Relaxed structures: CdIn4P4S

In CdIn4P4S, one In atom in 16 (site 4 of 4) was replaced by Al or Ge. All runs used one cell of 40 atoms, in which the atoms and the lattice relaxed.

CdIn4P4S (R3m), relaxed in r2SCAN+D3(BJ)-ATM:
{"group": "R3m", "cell": {"a": 4.157, "c": 50.995}, "sites": [["Cd", "3a", 0, 0, 0], ["In", "3a", 0, 0, 0.2013], ["In", "3a", 0, 0, 0.4016], ["In", "3a", 0, 0, 0.6012], ["In", "3a", 0, 0, 0.8013], ["P", "3a", 0, 0, 0.1509], ["P", "3a", 0, 0, 0.5509], ["P", "3a", 0, 0, 0.7509], ["P", "3a", 0, 0, 0.9509], ["S", "3a", 0, 0, 0.3526]]}

CdIn4P4S (R3m), relaxed in HISS:
{"group": "R3m", "cell": {"a": 4.143, "c": 50.863}, "sites": [["Cd", "3a", 0, 0, 0.0001], ["In", "3a", 0, 0, 0.2012], ["In", "3a", 0, 0, 0.4017], ["In", "3a", 0, 0, 0.6011], ["In", "3a", 0, 0, 0.8013], ["P", "3a", 0, 0, 0.1509], ["P", "3a", 0, 0, 0.5508], ["P", "3a", 0, 0, 0.751], ["P", "3a", 0, 0, 0.9508], ["S", "3a", 0, 0, 0.3528]]}

Al substituting for In (site 4 of 4) in CdIn4P4S (R3m), 1 in 16, relaxed in r2SCAN:
{"group": "R3m", "cell": {"a": 8.31, "c": 51.002}, "sites": [["Al", "3a", 0, 0, 0.7989], ["Cd", "3a", 0, 0, 0.0014], ["Cd", "9b", 0.1675, 0.3349, 0.3332], ["In", "3a", 0, 0, 0.1989], ["In", "3a", 0, 0, 0.3985], ["In", "3a", 0, 0, 0.5973], ["In", "9b", 0.0004, 0.5002, 0.7986], ["In", "9b", 0.0009, 0.5004, 0.5985], ["In", "9b", 0.0033, 0.5017, 0.3997], ["In", "9b", 0.1682, 0.3365, 0.5312], ["P", "3a", 0, 0, 0.0508], ["P", "3a", 0, 0, 0.2494], ["P", "3a", 0, 0, 0.4489], ["P", "3a", 0, 0, 0.8461], ["P", "9b", 0.0006, 0.5003, 0.849], ["P", "9b", 0.0161, 0.5081, 0.4503], ["P", "9b", 0.1671, 0.3341, 0.3824], ["P", "9b", 0.1677, 0.3354, 0.5817], ["S", "3a", 0, 0, 0.6465], ["S", "9b", 0.002, 0.501, 0.6476]]}

Al substituting for In (site 4 of 4) in CdIn4P4S (R3m), 1 in 16, relaxed in PBEsol:
{"group": "R3m", "cell": {"a": 8.269, "c": 50.681}, "sites": [["Al", "3a", 0, 0, 0.2012], ["Cd", "3a", 0, 0, 0.9988], ["Cd", "9b", 0.0016, 0.5008, 0.0003], ["In", "3a", 0, 0, 0.4025], ["In", "3a", 0, 0, 0.6016], ["In", "3a", 0, 0, 0.801], ["In", "9b", 0.0032, 0.5016, 0.802], ["In", "9b", 0.1669, 0.3338, 0.5347], ["In", "9b", 0.1671, 0.3342, 0.7346], ["In", "9b", 0.1682, 0.3365, 0.9338], ["P", "3a", 0, 0, 0.1539], ["P", "3a", 0, 0, 0.5512], ["P", "3a", 0, 0, 0.7505], ["P", "3a", 0, 0, 0.9495], ["P", "9b", 0.0008, 0.5004, 0.9512], ["P", "9b", 0.002, 0.501, 0.7515], ["P", "9b", 0.167, 0.3339, 0.4843], ["P", "9b", 0.1744, 0.3488, 0.8831], ["S", "3a", 0, 0, 0.3531], ["S", "9b", 0.1676, 0.3352, 0.6854]]}

Al substituting for In (site 4 of 4) in CdIn4P4S (R3m), 1 in 16, relaxed in r2SCAN+D3(BJ)-ATM:
{"group": "R3m", "cell": {"a": 8.28, "c": 50.817}, "sites": [["Al", "3a", 0, 0, 0.2011], ["Cd", "3a", 0, 0, 0.9985], ["Cd", "9b", 0.0017, 0.5008, 0.0002], ["In", "3a", 0, 0, 0.4028], ["In", "3a", 0, 0, 0.6015], ["In", "3a", 0, 0, 0.801], ["In", "9b", 0.0032, 0.5016, 0.8021], ["In", "9b", 0.1669, 0.3339, 0.5347], ["In", "9b", 0.1671, 0.3342, 0.7348], ["In", "9b", 0.1684, 0.3367, 0.9336], ["P", "3a", 0, 0, 0.154], ["P", "3a", 0, 0, 0.5511], ["P", "3a", 0, 0, 0.7506], ["P", "3a", 0, 0, 0.9491], ["P", "9b", 0.0008, 0.5004, 0.951], ["P", "9b", 0.0021, 0.5011, 0.7516], ["P", "9b", 0.167, 0.3339, 0.4844], ["P", "9b", 0.1747, 0.3495, 0.883], ["S", "3a", 0, 0, 0.3535], ["S", "9b", 0.1677, 0.3354, 0.6857]]}

Al substituting for In (site 4 of 4) in CdIn4P4S (R3m), 1 in 16, relaxed in HSE06:
{"group": "R3m", "cell": {"a": 8.306, "c": 50.997}, "sites": [["Al", "3a", 0, 0, 0.2011], ["Cd", "3a", 0, 0, 0.9987], ["Cd", "9b", 0.0014, 0.5007, 0.0002], ["In", "3a", 0, 0, 0.4027], ["In", "3a", 0, 0, 0.6013], ["In", "3a", 0, 0, 0.8011], ["In", "9b", 0.003, 0.5015, 0.8021], ["In", "9b", 0.1669, 0.3337, 0.5347], ["In", "9b", 0.1671, 0.3342, 0.7349], ["In", "9b", 0.1683, 0.3366, 0.9336], ["P", "3a", 0, 0, 0.1538], ["P", "3a", 0, 0, 0.551], ["P", "3a", 0, 0, 0.7507], ["P", "3a", 0, 0, 0.9492], ["P", "9b", 0.0007, 0.5004, 0.9509], ["P", "9b", 0.0019, 0.501, 0.7516], ["P", "9b", 0.167, 0.3339, 0.4843], ["P", "9b", 0.1745, 0.349, 0.883], ["S", "3a", 0, 0, 0.3535], ["S", "9b", 0.1676, 0.3351, 0.6859]]}

Al substituting for In (site 4 of 4) in CdIn4P4S (R3m), 1 in 16, relaxed in HISS:
{"group": "R3m", "cell": {"a": 8.252, "c": 50.695}, "sites": [["Al", "3a", 0, 0, 0.2011], ["Cd", "3a", 0, 0, 0.9988], ["Cd", "9b", 0.0013, 0.5007, 0.0002], ["In", "3a", 0, 0, 0.4027], ["In", "3a", 0, 0, 0.6013], ["In", "3a", 0, 0, 0.8011], ["In", "9b", 0.0029, 0.5014, 0.8021], ["In", "9b", 0.1669, 0.3337, 0.5346], ["In", "9b", 0.1671, 0.3341, 0.7349], ["In", "9b", 0.1682, 0.3364, 0.9336], ["P", "3a", 0, 0, 0.1537], ["P", "3a", 0, 0, 0.551], ["P", "3a", 0, 0, 0.7507], ["P", "3a", 0, 0, 0.9492], ["P", "9b", 0.0007, 0.5003, 0.9508], ["P", "9b", 0.0018, 0.5009, 0.7516], ["P", "9b", 0.1669, 0.3338, 0.4843], ["P", "9b", 0.1741, 0.3483, 0.883], ["S", "3a", 0, 0, 0.3536], ["S", "9b", 0.1675, 0.3351, 0.686]]}

Ge substituting for In (site 4 of 4) in CdIn4P4S (R3m), 1 in 16, spin-polarized, relaxed in r2SCAN:
{"group": "R3m", "cell": {"a": 8.343, "c": 50.957}, "sites": [["Cd", "3a", 0, 0, 0.0011], ["Cd", "9b", 0.1674, 0.3347, 0.333], ["Ge", "3a", 0, 0, 0.7983], ["In", "3a", 0, 0, 0.1991], ["In", "3a", 0, 0, 0.3986], ["In", "3a", 0, 0, 0.5973], ["In", "9b", 0.001, 0.5005, 0.5985], ["In", "9b", 0.0032, 0.5016, 0.3994], ["In", "9b", 0.1668, 0.3335, 0.1322], ["In", "9b", 0.1676, 0.3352, 0.5312], ["P", "3a", 0, 0, 0.0507], ["P", "3a", 0, 0, 0.2495], ["P", "3a", 0, 0, 0.4491], ["P", "3a", 0, 0, 0.846], ["P", "9b", 0.0011, 0.5005, 0.8491], ["P", "9b", 0.0117, 0.5058, 0.4503], ["P", "9b", 0.1669, 0.3337, 0.3824], ["P", "9b", 0.1677, 0.3355, 0.5818], ["S", "3a", 0, 0, 0.6467], ["S", "9b", 0.0017, 0.5008, 0.6477]]}

Ge substituting for In (site 4 of 4) in CdIn4P4S (R3m), 1 in 16, spin-polarized, relaxed in PBEsol:
{"group": "R3m", "cell": {"a": 8.3, "c": 50.646}, "sites": [["Cd", "3a", 0, 0, 0.0011], ["Cd", "9b", 0.1674, 0.3349, 0.3328], ["Ge", "3a", 0, 0, 0.7983], ["In", "3a", 0, 0, 0.1993], ["In", "3a", 0, 0, 0.3983], ["In", "3a", 0, 0, 0.5974], ["In", "9b", 0.0012, 0.5006, 0.5987], ["In", "9b", 0.0038, 0.5019, 0.3992], ["In", "9b", 0.1671, 0.3342, 0.1322], ["In", "9b", 0.1676, 0.3351, 0.5313], ["P", "3a", 0, 0, 0.0507], ["P", "3a", 0, 0, 0.2498], ["P", "3a", 0, 0, 0.4488], ["P", "3a", 0, 0, 0.846], ["P", "9b", 0.0013, 0.5007, 0.8491], ["P", "9b", 0.0125, 0.5062, 0.4502], ["P", "9b", 0.1669, 0.3338, 0.3821], ["P", "9b", 0.1678, 0.3357, 0.5819], ["S", "3a", 0, 0, 0.6469], ["S", "9b", 0.002, 0.501, 0.6481]]}

Ge substituting for In (site 4 of 4) in CdIn4P4S (R3m), 1 in 16, spin-polarized, relaxed in r2SCAN+D3(BJ)-ATM:
{"group": "R3m", "cell": {"a": 8.312, "c": 50.758}, "sites": [["Cd", "3a", 0, 0, 0.0012], ["Cd", "9b", 0.1674, 0.3348, 0.333], ["Ge", "3a", 0, 0, 0.7982], ["In", "3a", 0, 0, 0.1991], ["In", "3a", 0, 0, 0.3986], ["In", "3a", 0, 0, 0.5973], ["In", "9b", 0, 0.5, 0.7988], ["In", "9b", 0.0011, 0.5005, 0.5985], ["In", "9b", 0.0033, 0.5016, 0.3995], ["In", "9b", 0.1677, 0.3354, 0.5312], ["P", "3a", 0, 0, 0.0508], ["P", "3a", 0, 0, 0.2496], ["P", "3a", 0, 0, 0.4491], ["P", "3a", 0, 0, 0.846], ["P", "9b", 0.0011, 0.5006, 0.8491], ["P", "9b", 0.0118, 0.5059, 0.4503], ["P", "9b", 0.1669, 0.3338, 0.3824], ["P", "9b", 0.1678, 0.3355, 0.5818], ["S", "3a", 0, 0, 0.6467], ["S", "9b", 0.0017, 0.5009, 0.6477]]}

Ge substituting for In (site 4 of 4) in CdIn4P4S (R3m), 1 in 16, spin-polarized, relaxed in HSE06:
{"group": "R3m", "cell": {"a": 8.34, "c": 50.942}, "sites": [["Cd", "3a", 0, 0, 0.9991], ["Cd", "9b", 0.0013, 0.5006, 0.0003], ["Ge", "3a", 0, 0, 0.2019], ["In", "3a", 0, 0, 0.4026], ["In", "3a", 0, 0, 0.6012], ["In", "3a", 0, 0, 0.8009], ["In", "9b", 0.0019, 0.5009, 0.8021], ["In", "9b", 0.1667, 0.3333, 0.5344], ["In", "9b", 0.1671, 0.3342, 0.7349], ["In", "9b", 0.168, 0.336, 0.9339], ["P", "3a", 0, 0, 0.154], ["P", "3a", 0, 0, 0.5508], ["P", "3a", 0, 0, 0.7506], ["P", "3a", 0, 0, 0.9494], ["P", "9b", 0.0004, 0.5002, 0.9507], ["P", "9b", 0.0021, 0.501, 0.7516], ["P", "9b", 0.1672, 0.3344, 0.4842], ["P", "9b", 0.172, 0.344, 0.8829], ["S", "3a", 0, 0, 0.3533], ["S", "9b", 0.1673, 0.3346, 0.6858]]}

Ge substituting for In (site 4 of 4) in CdIn4P4S (R3m), 1 in 16, spin-polarized, relaxed in HISS:
{"group": "R3m", "cell": {"a": 8.284, "c": 50.619}, "sites": [["Cd", "3a", 0, 0, 0.0009], ["Cd", "9b", 0.1673, 0.3346, 0.3331], ["Ge", "3a", 0, 0, 0.7981], ["In", "3a", 0, 0, 0.1991], ["In", "3a", 0, 0, 0.3988], ["In", "3a", 0, 0, 0.5973], ["In", "9b", 0.0002, 0.5001, 0.7989], ["In", "9b", 0.0009, 0.5005, 0.5984], ["In", "9b", 0.0027, 0.5013, 0.3996], ["In", "9b", 0.1677, 0.3354, 0.5311], ["P", "3a", 0, 0, 0.0507], ["P", "3a", 0, 0, 0.2494], ["P", "3a", 0, 0, 0.4493], ["P", "3a", 0, 0, 0.8459], ["P", "9b", 0.001, 0.5005, 0.8492], ["P", "9b", 0.0109, 0.5054, 0.4504], ["P", "9b", 0.1669, 0.3338, 0.3827], ["P", "9b", 0.1677, 0.3355, 0.5817], ["S", "3a", 0, 0, 0.6466], ["S", "9b", 0.0014, 0.5007, 0.6474]]}
